Relaxed structures from a DFT study of the gas-phase insertion RhCl(CO)2 + SiCl2 → Rh(SiCl3)(CO)2

They can include metastable forms and fragments. Learned potentials proposed many of the starting structures.

The reactants' complex (2 C, 3 Cl, 2 O, 1 Rh and 1 Si atoms, singlet), relaxed in ωB97X-D3(BJ):
9
pbc="F F F"
Rh 0.257 0.204 -0.337
C -0.678 1.742 -0.807
O -1.243 2.692 -1.069
C -0.254 -0.635 -1.917
O -0.552 -1.172 -2.873
Cl 1.527 -1.687 0.401
Cl -1.079 -1.282 2.333
Si 1.002 -1.01 2.542
Cl 1.022 1.147 1.726
